Relaxed point defects in Bi25GaO39 (P1)

Each is one defect in a periodic cell, named by the atoms that it adds and removes. Nearby atoms may have rearranged, and its site needn't be the most stable one. Unless it was free, the lattice is the bulk crystal's, which may come from another functional.

O in place of one Ga atom (Bi50GaO79, charge -2, atomic moments summing to 0.8 μB), loosely relaxed in r2SCAN:
130
Lattice="5.8834 8.3751 -0.0435 -0.0551 -0.1113 14.4032 11.8738 -8.4219 0.0035" pbc="T T T"
Bi 8.985 -0.072 0.03
O 5.009 4.611 -0.001
Bi 17.656 -0.074 0.053
Bi 10.92 3.116 0.104
Bi 13.736 -5.323 0.224
Bi 5.01 -1.39 0.265
Bi 13.966 -1.418 0.337
O 11.631 -5.779 0.539
O 8.815 2.478 0.476
O 16.038 -1.041 1.3
O 7.562 5.025 1.308
O 10.641 4.977 1.305
O 9.076 -6.438 1.36
O 13.596 -3.357 1.387
Ga 8.033 -3.347 1.353
O 7.529 -1.545 1.395
O 6.193 1.886 1.358
O 9.909 -3.423 1.479
O 4.438 -0.739 2.169
O 13.235 -0.651 2.16
Bi 7.847 3.037 2.241
Bi 10.714 -5.408 2.389
Bi 13.091 1.549 2.426
Bi 4.255 1.585 2.476
Bi 7.92 6.865 2.559
Bi 10.867 -1.443 2.764
O 7.334 -4.186 2.883
O 11.599 -7.541 3.097
O 8.722 0.822 3.086
O 13.238 -5.449 3.209
O 10.437 2.952 3.184
O 4.147 3.814 3.292
Bi 5.187 -3.413 3.449
Bi 14.103 -3.55 3.507
Bi 16.125 -0.694 3.481
Bi 7.294 -0.596 3.618
O 8.818 5.533 3.918
O 6.072 6.523 3.918
O 11.72 -2.895 4.007
O 2.711 0.324 4.029
O 14.471 1.476 4.01
O 11.551 0.236 4.121
O 5.621 1.376 4.062
O 9.127 -1.748 4.203
Bi 5.77 4.474 4.744
Bi 1.196 1.533 4.754
Bi 10.103 1.601 4.773
Bi 8.86 -3.834 4.899
O 7.234 0.129 5.846
O 16.104 0.148 5.833
O 12.021 2.336 5.842
O 7.184 -3.033 5.869
O 4.204 5.348 5.852
Bi 4.883 0.91 6.046
Bi 13.801 0.929 5.995
O 3.069 2.251 5.994
O 10.133 4.368 6.018
O 13.162 -4.048 6.051
Bi 11.972 -2.309 6.242
Bi 8.922 6.089 6.207
O 7.205 4.993 6.605
O 10.208 -3.362 6.652
O 8.732 -5.682 6.841
O 5.697 2.687 6.814
Bi 11.814 3.991 7.234
Bi 16.576 -1.221 7.323
Bi 2.969 3.981 7.274
Bi 7.711 -1.202 7.386
Bi 7.791 2.724 7.431
Bi 10.812 -5.728 7.498
O 14.566 -1.748 7.735
O 5.701 -1.72 7.768
Bi 10.8 0.539 8.26
Bi 1.947 0.585 8.34
O 7.613 0.744 8.547
O 16.456 0.72 8.535
O 10.354 2.568 8.53
O 9.028 6.02 8.505
O 13.361 -5.799 8.62
O 11.999 -2.419 8.562
O 3.99 0.728 8.738
O 12.844 0.693 8.666
O 7.315 3.435 9.337
O 10.303 -4.993 9.387
Bi 13.666 -1.475 9.634
Bi 10.117 -2.84 9.742
Bi 4.836 -1.512 9.702
Bi 7.166 5.587 9.708
Bi 13.644 2.667 9.92
Bi 4.852 2.659 9.95
O 5.578 -3.53 10.239
O 10.244 -0.157 10.151
O 1.34 -0.059 10.24
O 14.484 -3.469 10.306
O 7.319 -1.394 10.405
O 16.187 -1.311 10.405
Bi 7.951 0.566 10.737
Bi 10.877 -7.685 10.793
Bi 10.079 3.468 10.949
Bi 13.173 -4.96 10.987
O 14.597 1.226 11.089
O 5.803 1.245 11.151
O 5.594 4.431 11.232
O 8.597 5.46 11.214
O 8.603 -4.081 11.314
O 11.529 -2.907 11.282
O 3.187 2.363 11.366
O 12.031 2.355 11.378
Bi 11.836 0.232 12.139
Bi 4.222 5.759 12.09
Bi 2.891 0.261 12.173
Bi 7.246 -2.8 12.276
O 9.108 -1.868 12.98
O 10.146 1.094 12.991
O 10.225 4.296 13.004
O 6.11 6.615 12.969
O 13.165 -4.114 13.081
O 16.05 0.255 13.126
O 1.294 1.239 13.092
O 7.217 0.107 13.249
Bi 10.84 -3.271 13.359
Bi 7.734 5.111 13.428
Bi 8.864 -6.284 13.546
Bi 6.031 1.936 13.518
O 4.183 3.562 13.81
O 4.36 0.701 13.86
O 13.105 0.847 13.875
O 2.841 -1.483 14.012
O 11.666 -1.476 14.017
O 7.411 -4.291 14.186

O in place of one Ga atom (Bi50GaO79, charge -4, atomic moments summing to 0.9 μB), relaxed in r2SCAN:
130
Lattice="5.8834 8.3751 -0.0435 -0.0551 -0.1113 14.4032 11.8738 -8.4219 0.0035" pbc="T T T"
Bi 8.927 0.005 -0.021
Bi 13.87 -5.324 0.132
Bi 17.7 -0.01 0.06
Bi 10.963 3.153 0.126
Bi 13.984 -1.353 0.329
Bi 5.005 -1.32 0.28
O 11.633 -5.836 0.515
O 8.824 2.551 0.477
O 13.683 -3.339 1.342
O 16.086 -1.031 1.317
O 6.13 1.99 1.332
O 9.075 -6.44 1.389
O 4.793 -3.361 1.358
Ga 8.036 -3.323 1.361
O 7.536 -1.522 1.406
O 7.637 5.072 1.366
O 9.912 -3.416 1.491
O 4.458 -0.698 2.204
O 13.251 -0.635 2.166
Bi 7.831 3.057 2.24
Bi 10.755 -5.415 2.359
Bi 4.246 1.65 2.507
Bi 13.096 1.553 2.455
Bi 2.061 -1.455 2.641
Bi 10.845 -1.447 2.74
O 7.333 -4.17 2.887
O 11.618 -7.535 3.138
O 8.698 0.845 3.089
O 13.249 -5.431 3.234
O 10.428 2.973 3.197
O 4.143 3.838 3.321
Bi 14.097 -3.518 3.469
Bi 5.194 -3.395 3.463
Bi 16.145 -0.695 3.494
Bi 7.286 -0.589 3.621
O 8.838 5.569 3.938
O 6.082 6.529 3.947
O 11.733 -2.874 3.982
O 14.467 1.47 4.044
O 11.529 0.24 4.106
O 2.713 0.347 4.094
O 5.635 1.416 4.066
O 9.118 -1.753 4.173
Bi 1.202 1.577 4.799
Bi 10.101 1.61 4.78
Bi 5.78 4.481 4.796
Bi 8.865 -3.838 4.897
O 7.247 0.118 5.846
O 12.016 2.333 5.832
O 7.181 -3.047 5.861
O 16.07 0.124 5.879
O 4.207 5.341 5.905
Bi 13.812 0.925 6.036
O 3.08 2.285 5.982
O 10.141 4.369 6.03
O 13.131 -4.04 6.071
Bi 4.866 0.923 6.055
Bi 8.937 6.094 6.238
Bi 11.968 -2.283 6.276
O 10.181 -3.312 6.636
O 7.211 5.002 6.606
O 5.711 2.687 6.82
O 8.72 -5.668 6.852
Bi 11.824 3.972 7.241
Bi 2.932 4.001 7.299
Bi 7.699 -1.194 7.412
Bi 16.545 -1.22 7.411
Bi 7.815 2.681 7.446
Bi 10.824 -5.723 7.517
O 14.533 -1.778 7.768
O 5.69 -1.742 7.769
Bi 1.92 0.53 8.307
Bi 10.84 0.529 8.315
O 13.256 -5.864 8.548
O 7.571 0.735 8.54
O 10.338 2.561 8.51
O 9.008 5.991 8.507
O 11.97 -2.386 8.55
O 3.982 0.726 8.599
O 16.439 0.753 8.552
O 12.875 0.751 8.694
O 7.334 3.392 9.341
O 10.316 -4.944 9.385
Bi 10.117 -2.794 9.738
Bi 4.81 -1.538 9.703
Bi 13.764 -1.602 9.756
Bi 7.138 5.541 9.763
Bi 4.804 2.632 9.88
Bi 13.688 2.663 9.925
O 14.395 -3.635 10.168
O 5.576 -3.53 10.223
O 1.345 -0.179 10.191
O 10.265 -0.124 10.208
O 16.058 -1.408 10.297
O 7.289 -1.365 10.418
Bi 16.719 0.493 10.789
Bi 7.846 0.612 10.811
Bi 13.078 -5.065 10.935
Bi 10.084 3.478 10.983
O 5.705 1.191 11.078
O 14.621 1.241 11.137
O 3.042 2.158 11.083
O 5.659 4.311 11.245
O 8.641 5.443 11.201
O 8.617 -4.052 11.331
O 11.527 -2.889 11.274
O 12.059 2.362 11.364
Bi 11.843 0.257 12.118
Bi 2.843 0.179 12.177
Bi 7.259 -2.773 12.291
Bi 4.384 5.402 12.507
O 6.237 6.725 12.897
O 13.115 -4.148 13.028
O 9.125 -1.842 12.988
O 10.174 1.141 12.997
O 10.353 4.324 12.992
O 1.289 1.261 13.054
O 7.212 0.168 13.157
O 16.038 0.255 13.184
Bi 10.865 -3.267 13.345
O 3.859 3.336 13.313
Bi 5.79 2.144 13.508
Bi 7.715 5.129 13.517
Bi 8.895 -6.277 13.566
O 4.283 0.701 13.883
O 13.121 0.864 13.887
O 11.712 -1.487 14.016
O 2.837 -1.45 14.11
O 7.414 -4.275 14.204
O 5.435 4.543 14.22

O in place of one Bi atom (Bi49Ga2O79, charge +1, atomic moments summing to 1.7 μB), loosely relaxed in r2SCAN:
130
Lattice="5.8834 8.3751 -0.0435 -0.0551 -0.1113 14.4032 11.8738 -8.4219 0.0035" pbc="T T T"
Bi 8.893 -0.017 0.025
Bi 13.886 -5.232 0.13
Bi 10.878 3.141 0.161
Bi 5.053 -1.393 0.349
Bi 13.886 -1.42 0.272
O 11.754 -5.807 0.461
O 8.728 2.632 0.469
O 13.476 -3.372 1.316
O 16.356 -1.578 1.333
O 15.084 1.778 1.324
Ga 5.034 5.052 1.301
O 10.517 5.05 1.335
O 9.904 -3.465 1.424
Ga 8.03 -3.373 1.365
O 7.473 -1.579 1.39
O 6.165 1.88 1.353
O 6.912 4.961 1.405
O 13.34 -0.702 2.161
O 4.476 -0.624 2.201
Bi 10.83 -5.46 2.303
Bi 7.796 3.001 2.299
Bi 13.148 1.484 2.42
Bi 4.244 1.577 2.432
Bi 10.849 -1.474 2.691
Bi 1.99 -1.436 2.77
O 4.322 4.196 2.821
O 7.319 -4.199 2.896
O 11.683 -7.562 3.068
O 8.65 0.855 3.056
O 13.4 -5.457 3.184
O 10.422 2.945 3.157
Bi 14.029 -3.458 3.443
Bi 5.157 -3.44 3.505
Bi 16.184 -0.655 3.569
Bi 7.308 -0.637 3.624
O 11.778 -2.885 3.913
O 11.564 0.234 4.001
O 14.505 1.43 4.024
O 8.797 5.519 3.953
O 2.681 0.268 4.096
O 5.584 1.513 4.053
O 6.145 6.615 4.12
O 9.147 -1.776 4.153
Bi 10.142 1.573 4.743
Bi 1.245 1.621 4.799
Bi 8.844 -3.913 4.861
Bi 5.825 4.535 4.879
O 7.187 0.118 5.84
O 16.128 0.102 5.795
O 12.047 2.289 5.82
O 3.138 2.416 5.751
O 13.217 -3.934 5.876
O 7.202 -3.076 5.864
O 4.207 5.392 5.879
Bi 13.849 0.9 6.015
Bi 4.802 0.951 5.957
O 10.161 4.324 5.951
Bi 11.939 -2.291 6.216
Bi 8.96 6.036 6.314
O 10.29 -3.504 6.606
O 7.19 4.963 6.641
O 8.776 -5.67 6.785
O 5.659 2.648 6.864
Bi 11.802 3.926 7.221
Bi 2.869 3.998 7.237
Bi 7.653 -1.236 7.363
Bi 16.589 -1.196 7.373
Bi 7.739 2.572 7.455
Bi 10.861 -5.682 7.589
O 14.576 -1.792 7.727
O 5.652 -1.789 7.77
O 12.925 -5.361 8.332
Bi 10.831 0.485 8.308
O 11.915 -2.252 8.541
O 16.286 0.75 8.524
O 9.124 5.635 8.526
O 2.175 0.439 8.592
O 7.452 0.676 8.573
O 10.364 2.53 8.569
O 3.537 0.586 8.673
O 12.872 0.711 8.699
O 10.201 -4.955 9.413
O 7.23 3.333 9.358
Bi 13.71 -1.5 9.639
Bi 7.212 5.481 9.611
Bi 4.853 -1.703 9.747
O 1.625 -0.136 9.712
Bi 10.088 -2.776 9.774
Bi 13.697 2.675 9.913
Bi 4.828 2.745 9.986
O 14.462 -3.531 10.218
O 10.211 -0.133 10.216
O 5.635 -3.621 10.302
O 16.173 -1.378 10.375
O 7.204 -1.42 10.465
Bi 10.796 -7.765 10.769
Bi 7.802 0.551 10.779
Bi 13.083 -4.915 10.933
Bi 10.146 3.315 10.948
O 14.646 1.223 11.11
O 5.662 1.231 11.169
O 5.59 4.33 11.239
O 8.572 5.453 11.21
O 11.528 -2.937 11.276
O 8.612 -4.085 11.37
O 12.067 2.302 11.392
O 3.137 2.406 11.364
Bi 11.794 0.211 12.145
Bi 3.055 0.333 12.199
Bi 4.25 5.624 12.234
Bi 7.231 -2.865 12.349
O 6.138 6.55 12.931
O 13.208 -4.073 12.987
O 9.089 -1.858 13.041
O 1.304 1.14 13.012
O 10.148 1.125 13.046
O 10.251 4.283 12.989
O 16.08 0.212 13.136
O 7.143 0.232 13.258
Bi 7.882 5.14 13.3
Bi 10.809 -3.297 13.378
Bi 8.892 -6.346 13.58
Bi 5.947 2.11 13.562
O 13.13 0.778 13.889
O 4.248 0.907 13.91
O 2.886 -1.462 14.014
O 11.699 -1.522 14.046
O 4.396 4.108 14.135
O 7.371 -4.345 14.226
Bi -0.004 -0.104 14.383

O in place of one Bi atom (Bi49Ga2O79, charge +3), loosely relaxed in r2SCAN:
130
Lattice="5.8834 8.3751 -0.0435 -0.0551 -0.1113 14.4032 11.8738 -8.4219 0.0035" pbc="T T T"
Bi 0.016 0.014 0.006
Bi 8.875 -0.002 0.015
Bi 10.891 3.134 0.144
Bi 13.904 -5.33 0.173
Bi 13.881 -1.411 0.254
Bi 5.131 -1.396 0.368
O 11.765 -5.816 0.48
O 8.739 2.61 0.458
O 9.888 -3.458 1.312
Ga 7.998 -3.397 1.348
O 13.487 -3.388 1.274
O 16.344 -1.573 1.259
O 15.089 1.755 1.284
O 6.184 1.87 1.346
Ga 5.055 5.061 1.274
O 10.531 5.05 1.313
O 7.416 -1.61 1.396
O 6.934 4.986 1.422
O 13.336 -0.722 2.154
O 4.489 -0.629 2.203
Bi 10.811 -5.492 2.314
Bi 7.834 2.973 2.297
Bi 13.162 1.492 2.396
Bi 4.273 1.558 2.432
Bi 2.018 -1.444 2.738
Bi 10.883 -1.435 2.726
O 4.333 4.245 2.816
O 7.332 -4.252 2.873
O 11.661 -7.538 3.048
O 8.652 0.86 3.048
O 13.38 -5.455 3.137
O 10.416 2.938 3.136
Bi 14.017 -3.455 3.38
Bi 5.181 -3.456 3.489
Bi 7.319 -0.638 3.638
Bi 16.168 -0.626 3.577
O 11.784 -2.891 3.931
O 8.808 5.508 3.924
O 11.583 0.245 4.007
O 14.544 1.393 3.978
O 5.622 1.512 4.048
O 2.699 0.273 4.072
O 6.154 6.633 4.096
O 9.161 -1.751 4.152
Bi 10.15 1.586 4.744
Bi 1.267 1.635 4.771
Bi 5.874 4.553 4.768
Bi 8.887 -3.887 4.913
O 3.181 2.45 5.669
O 16.183 0.122 5.76
O 12.058 2.305 5.78
O 4.229 5.349 5.829
O 7.206 -3.05 5.856
O 7.166 0.134 5.857
Bi 4.813 0.942 5.928
O 10.171 4.317 5.918
O 13.158 -4.039 6.033
Bi 13.842 0.931 5.983
Bi 11.977 -2.302 6.246
Bi 8.964 6.022 6.278
O 10.242 -3.387 6.648
O 7.184 4.956 6.59
O 8.805 -5.661 6.721
O 5.61 2.647 6.887
Bi 3.067 4.074 7.111
Bi 11.814 3.944 7.192
Bi 7.642 -1.225 7.377
Bi 16.663 -1.122 7.37
Bi 7.699 2.579 7.441
Bi 10.843 -5.703 7.582
O 14.665 -1.79 7.674
O 5.64 -1.801 7.759
Bi 10.779 0.498 8.309
O 16.23 0.726 8.511
O 9.112 5.631 8.5
O 12.007 -2.32 8.565
O 2.137 0.474 8.584
O 7.432 0.696 8.582
O 12.854 0.663 8.618
O 10.376 2.54 8.563
O 3.47 0.639 8.703
O 12.688 -5.607 9.251
O 9.96 -4.961 9.306
O 7.162 3.355 9.338
Bi 13.754 -1.355 9.534
O 1.565 -0.193 9.607
Bi 7.218 5.494 9.618
Bi 4.837 -1.709 9.73
Bi 10.142 -2.852 9.762
Bi 13.653 2.702 9.892
Bi 4.832 2.785 9.991
O 10.207 -0.11 10.232
O 5.616 -3.612 10.319
O 14.621 -3.38 10.275
O 16.327 -1.317 10.403
O 7.161 -1.411 10.457
Bi 10.831 -7.663 10.746
Bi 7.77 0.555 10.795
Bi 10.137 3.298 10.946
Bi 13.256 -4.711 10.974
O 14.646 1.239 11.058
O 11.595 -3.278 11.23
O 5.631 1.269 11.182
O 5.605 4.394 11.213
O 8.583 5.442 11.2
O 8.57 -4.085 11.329
O 12.043 2.287 11.427
O 3.102 2.458 11.389
Bi 11.762 0.197 12.129
Bi 4.305 5.752 12.199
Bi 7.196 -2.866 12.316
Bi 3.05 0.315 12.252
O 6.203 6.598 12.933
O 13.221 -4.167 12.999
O 9.082 -1.887 13.036
O 10.128 1.101 13.05
O 10.247 4.274 12.976
O 16.095 0.228 13.096
O 1.319 1.169 13.066
O 7.132 0.228 13.24
Bi 7.924 5.163 13.307
Bi 8.858 -6.36 13.538
Bi 10.699 -3.329 13.525
Bi 5.938 2.168 13.571
O 13.117 0.747 13.872
O 4.236 0.959 13.91
O 11.693 -1.56 14.025
O 2.946 -1.424 13.957
O 4.453 4.062 14.13
O 7.353 -4.363 14.196

O in place of one Bi atom (Bi49Ga2O79, charge -1), loosely relaxed in r2SCAN:
130
Lattice="5.8834 8.3751 -0.0435 -0.0551 -0.1113 14.4032 11.8738 -8.4219 0.0035" pbc="T T T"
Bi 8.894 -0.029 0.005
Bi 13.872 -5.232 0.086
Bi 10.89 3.162 0.159
Bi 5.002 -1.368 0.304
Bi 13.887 -1.447 0.27
O 11.746 -5.809 0.454
O 8.73 2.659 0.462
Ga 8.02 -3.395 1.347
O 13.496 -3.388 1.344
O 16.351 -1.588 1.326
O 15.077 1.777 1.312
O 6.154 1.891 1.349
Ga 5.017 5.043 1.294
O 10.519 5.058 1.33
O 9.895 -3.49 1.424
O 7.506 -1.588 1.374
O 6.892 4.959 1.417
O 13.346 -0.709 2.157
O 4.474 -0.617 2.181
Bi 10.818 -5.469 2.292
Bi 7.786 3.004 2.289
Bi 13.147 1.477 2.41
Bi 4.23 1.579 2.422
Bi 10.837 -1.499 2.674
Bi 1.993 -1.437 2.77
O 4.301 4.197 2.818
O 7.293 -4.221 2.868
O 8.626 0.852 3.023
O 11.679 -7.567 3.07
O 13.411 -5.475 3.215
O 10.407 2.941 3.155
Bi 14.045 -3.479 3.458
Bi 5.167 -3.449 3.496
Bi 7.305 -0.66 3.594
Bi 16.186 -0.657 3.586
O 11.766 -2.891 3.921
O 11.533 0.227 3.973
O 14.501 1.437 4.014
O 8.803 5.532 3.958
O 9.14 -1.762 4.13
O 2.686 0.265 4.094
O 5.541 1.523 4.064
O 6.157 6.633 4.122
Bi 10.11 1.557 4.726
Bi 1.243 1.597 4.821
Bi 8.875 -3.916 4.924
Bi 5.835 4.549 4.906
O 7.183 -3.059 5.827
O 7.181 0.11 5.81
O 16.139 0.111 5.787
O 11.991 2.274 5.804
O 3.099 2.397 5.829
O 4.206 5.432 5.843
O 13.169 -3.949 5.95
Bi 4.793 0.967 5.992
Bi 13.849 0.971 6.038
O 10.157 4.346 5.966
Bi 11.955 -2.239 6.196
Bi 8.983 6.078 6.342
O 10.232 -3.34 6.614
O 7.203 4.997 6.641
O 8.707 -5.58 6.762
O 5.691 2.68 6.83
Bi 11.822 3.926 7.207
Bi 7.644 -1.225 7.344
Bi 2.828 3.998 7.329
Bi 16.612 -1.196 7.354
Bi 10.967 -5.686 7.546
Bi 7.768 2.615 7.472
O 14.589 -1.771 7.736
O 5.651 -1.796 7.753
Bi 10.85 0.5 8.301
O 13.001 -5.235 8.523
O 11.919 -2.169 8.529
O 16.345 0.754 8.519
O 9.131 5.615 8.542
O 7.455 0.69 8.551
O 10.371 2.543 8.552
O 2.25 0.229 8.672
O 12.892 0.745 8.666
O 3.676 0.469 8.863
O 10.23 -4.931 9.361
O 7.237 3.342 9.358
Bi 13.728 -1.456 9.645
Bi 7.2 5.548 9.628
Bi 10.087 -2.766 9.728
Bi 4.813 -1.648 9.715
O 1.663 -0.26 9.924
Bi 4.81 2.675 9.921
Bi 13.745 2.687 9.899
O 10.226 -0.091 10.209
O 5.681 -3.618 10.291
O 14.473 -3.469 10.274
O 16.197 -1.386 10.368
O 7.26 -1.399 10.45
Bi 10.875 -7.783 10.733
Bi 13.074 -4.929 10.803
Bi 7.814 0.584 10.763
Bi 10.184 3.338 10.923
O 5.667 1.209 11.145
O 14.701 1.237 11.088
O 11.526 -2.902 11.237
O 5.565 4.302 11.214
O 8.566 5.425 11.219
O 8.64 -4.061 11.346
O 3.137 2.418 11.344
O 12.1 2.296 11.382
Bi 11.797 0.221 12.129
Bi 3.006 0.34 12.073
Bi 4.229 5.594 12.18
Bi 7.239 -2.836 12.298
O 6.139 6.53 12.903
O 13.192 -4.025 13.005
O 9.104 -1.847 13.02
O 1.282 1.121 12.976
O 10.161 1.133 13.043
O 10.26 4.296 12.984
O 16.086 0.193 13.137
O 7.15 0.231 13.236
Bi 10.84 -3.309 13.325
Bi 7.865 5.109 13.285
Bi 5.9 2.1 13.546
Bi 8.911 -6.366 13.553
O 13.149 0.762 13.868
O 4.237 0.87 13.885
O 2.849 -1.501 14.039
O 11.698 -1.538 14.052
O 4.389 4.074 14.141
O 7.365 -4.352 14.201
Bi 0.016 -0.141 14.357

O in place of one Bi atom (Bi49Ga2O79, charge -3), loosely relaxed in r2SCAN:
130
Lattice="5.8834 8.3751 -0.0435 -0.0551 -0.1113 14.4032 11.8738 -8.4219 0.0035" pbc="T T T"
Bi 8.892 -0.01 0.014
Bi 5.906 8.31 -0.009
Bi 13.844 -5.277 0.079
Bi 4.861 -1.348 0.235
Bi 10.872 3.181 0.151
Bi 13.851 -1.45 0.272
O 11.696 -5.818 0.463
O 8.725 2.628 0.472
Ga 7.986 -3.366 1.311
O 13.469 -3.406 1.337
O 6.157 1.797 1.346
O 15.045 1.773 1.335
Ga 4.954 5.008 1.283
O 10.455 5.031 1.343
O 9.859 -3.484 1.415
O 7.508 -1.552 1.371
O 16.325 -1.61 1.374
O 6.824 4.893 1.382
O 4.417 -0.665 2.169
O 13.319 -0.714 2.161
Bi 10.78 -5.466 2.297
Bi 7.735 2.957 2.279
Bi 4.241 1.539 2.446
Bi 13.132 1.48 2.392
Bi 10.794 -1.504 2.687
Bi 7.865 6.923 2.729
O 7.255 -4.23 2.809
O 4.244 4.166 2.806
O 8.617 0.833 3.022
O 11.626 -7.554 3.083
O 13.365 -5.485 3.219
O 10.393 2.914 3.179
Bi 14.026 -3.498 3.444
Bi 5.134 -3.464 3.474
Bi 7.243 -0.65 3.55
Bi 16.169 -0.674 3.61
O 11.725 -2.903 3.924
O 11.486 0.189 4.019
O 2.655 0.256 4.048
O 14.449 1.442 4.029
O 5.592 1.46 4.039
O 8.786 5.522 3.967
O 9.086 -1.781 4.105
O 6.145 6.67 4.139
Bi 10.073 1.54 4.746
Bi 1.243 1.584 4.825
Bi 8.877 -3.921 4.898
Bi 5.867 4.539 4.944
O 7.168 -3.091 5.78
O 7.167 0.076 5.795
O 16.104 0.107 5.808
O 11.95 2.266 5.813
O 3.098 2.403 5.799
O 4.198 5.423 5.838
O 13.119 -3.973 5.972
Bi 13.8 0.966 6.04
O 10.127 4.353 6.039
Bi 4.889 0.992 6.093
Bi 11.937 -2.241 6.218
Bi 3.129 -2.239 6.406
O 10.161 -3.278 6.593
O 7.19 5.121 6.625
O 5.783 2.806 6.685
O 8.688 -5.597 6.759
Bi 11.844 3.936 7.22
Bi 7.676 -1.267 7.291
Bi 16.576 -1.242 7.341
Bi 2.798 3.939 7.323
Bi 7.87 2.73 7.506
Bi 10.95 -5.73 7.558
O 5.677 -1.92 7.698
O 14.548 -1.741 7.732
Bi 10.78 0.544 8.321
O 13.022 -5.413 8.488
O 11.914 -2.242 8.518
O 5.427 0.699 8.513
O 8.023 0.709 8.458
O 16.435 0.731 8.532
O 10.354 2.606 8.548
O 3.916 0.623 8.555
O 9.049 5.814 8.571
O 12.849 0.767 8.708
O 10.23 -4.927 9.356
O 7.224 3.331 9.382
Bi 4.883 -1.441 9.622
Bi 10.06 -2.78 9.716
Bi 13.707 -1.466 9.662
Bi 7.126 5.706 9.719
Bi 4.885 2.634 9.858
Bi 13.704 2.651 9.952
O 14.417 -3.498 10.235
O 10.247 -0.078 10.25
O 5.615 -3.468 10.327
O 16.094 -1.408 10.373
O 7.279 -1.331 10.369
O 1.162 -0.439 10.445
Bi 11.013 -7.883 10.74
Bi 7.896 0.629 10.71
Bi 13.051 -4.981 10.759
Bi 10.109 3.503 10.927
O 11.492 -2.877 11.235
O 14.586 1.229 11.189
O 5.714 1.268 11.212
O 3.032 2.294 11.211
O 8.62 -4.015 11.34
O 5.547 4.317 11.259
O 8.49 5.451 11.285
O 12.014 2.382 11.39
Bi 2.749 0.228 11.898
Bi 11.796 0.292 12.109
Bi 4.147 5.533 12.203
Bi 7.218 -2.786 12.289
O 13.174 -4.088 12.976
O 9.098 -1.83 13.025
O 1.207 1.093 13.021
O 10.139 1.146 13.044
O 10.2 4.334 13.012
O 6.01 6.444 13.066
O 16.028 0.133 13.224
O 7.163 0.211 13.215
Bi 10.81 -3.304 13.3
Bi 7.736 5.043 13.341
Bi 8.936 -6.42 13.506
Bi 5.832 1.979 13.485
O 4.2 0.744 13.891
O 13.128 0.785 13.904
O 11.686 -1.546 14.041
O 7.299 -4.262 14.15
O 2.703 -1.562 14.12
O 4.256 4.07 14.142

O in place of one Bi atom (Bi49Ga2O79, charge -5), loosely relaxed in r2SCAN:
130
Lattice="5.8834 8.3751 -0.0435 -0.0551 -0.1113 14.4032 11.8738 -8.4219 0.0035" pbc="T T T"
Bi 8.924 -0.022 0.025
Bi 5.898 8.355 0.03
Bi 13.874 -5.264 0.151
Bi 10.915 3.199 0.186
Bi 13.877 -1.452 0.299
Bi 4.928 -1.411 0.275
O 11.73 -5.842 0.523
O 8.75 2.608 0.477
O 16.286 -1.652 1.346
O 6.16 1.788 1.348
O 15.081 1.754 1.346
O 6.84 4.889 1.342
Ga 4.965 4.979 1.295
Ga 8.014 -3.356 1.385
O 13.482 -3.382 1.359
O 7.505 -1.544 1.395
O 10.46 5.026 1.364
O 9.892 -3.454 1.473
O 4.441 -0.7 2.182
O 13.345 -0.674 2.165
Bi 7.755 2.934 2.278
Bi 10.877 -5.576 2.404
Bi 13.16 1.516 2.419
Bi 4.232 1.496 2.509
Bi 7.826 6.908 2.636
Bi 10.823 -1.51 2.695
O 4.293 4.102 2.814
O 7.317 -4.189 2.919
O 11.599 -7.659 3.049
O 8.625 0.859 3.066
O 13.319 -5.538 3.223
O 10.406 2.951 3.192
Bi 13.995 -3.6 3.5
Bi 5.038 -3.407 3.595
Bi 16.12 -0.757 3.578
Bi 7.255 -0.614 3.628
O 11.769 -2.886 3.95
O 8.722 5.49 3.87
O 6.08 6.507 3.949
O 2.663 0.199 4.013
O 11.532 0.239 3.996
O 14.492 1.451 4.037
O 9.139 -1.753 4.139
O 5.603 1.405 4.075
Bi 10.142 1.583 4.776
Bi 8.901 -3.895 4.871
Bi 5.854 4.443 4.856
Bi 1.269 1.363 5.055
O 7.239 -3.039 5.818
O 7.268 0.112 5.836
O 16.147 0.097 5.756
O 12.029 2.27 5.847
O 4.24 5.365 5.772
O 3.098 2.3 5.944
O 10.181 4.393 5.902
O 13.189 -3.941 5.988
Bi 13.893 0.962 6.068
Bi 4.844 0.936 6.24
Bi 11.999 -2.22 6.266
Bi 2.854 -1.99 6.38
O 1.208 -0.446 6.517
O 10.257 -3.324 6.608
O 7.197 4.992 6.595
O 8.798 -5.612 6.765
O 5.794 2.733 6.752
Bi 11.794 4.02 7.167
Bi 7.8 -1.229 7.329
Bi 16.916 -1.133 7.262
Bi 2.9 4.099 7.341
Bi 7.882 2.76 7.468
Bi 11.028 -5.649 7.562
O 14.582 -1.872 7.719
O 5.807 -1.785 7.76
Bi 10.853 0.58 8.312
O 13.065 -5.208 8.543
O 7.853 0.724 8.513
O 10.697 -7.636 8.557
O 3.119 -2.28 8.583
O 11.904 -2.183 8.55
O 4.642 0.735 8.55
O 10.372 2.625 8.563
O 12.906 0.789 8.685
O 7.255 3.381 9.345
O 10.255 -4.904 9.366
Bi 13.811 -1.465 9.614
Bi 4.876 -1.28 9.595
Bi 10.101 -2.753 9.757
Bi 4.891 2.601 9.8
Bi 7.108 5.75 9.755
Bi 13.727 2.698 9.946
O 10.288 -0.062 10.224
O 14.484 -3.477 10.337
O 5.65 -3.421 10.351
O 16.125 -1.369 10.447
O 7.325 -1.287 10.447
O 1.158 -0.448 10.557
Bi 7.958 0.682 10.745
Bi 11.039 -7.838 10.754
Bi 13.099 -4.969 10.787
Bi 10.152 3.548 10.933
O 3.067 2.224 11.141
O 5.799 1.283 11.151
O 14.622 1.279 11.18
O 11.512 -2.893 11.284
O 5.626 4.383 11.3
O 8.512 5.463 11.282
O 8.615 -4.008 11.362
O 12.038 2.381 11.378
Bi 2.784 0.196 11.986
Bi 11.838 0.299 12.107
Bi 4.191 5.562 12.226
Bi 7.217 -2.741 12.261
O 13.187 -4.098 13.036
O 9.123 -1.834 13.033
O 10.171 1.123 13.049
O 10.251 4.341 13.03
O 1.264 1.104 13.095
O 6.045 6.473 13.123
O 7.197 0.215 13.224
O 16.053 0.185 13.229
Bi 7.74 5.052 13.341
Bi 10.829 -3.306 13.362
Bi 5.856 1.985 13.516
Bi 8.938 -6.367 13.554
O 4.236 0.732 13.871
O 13.136 0.82 13.896
O 2.761 -1.568 14.105
O 11.7 -1.537 14.073
O 7.308 -4.28 14.238
O 4.287 4.023 14.156
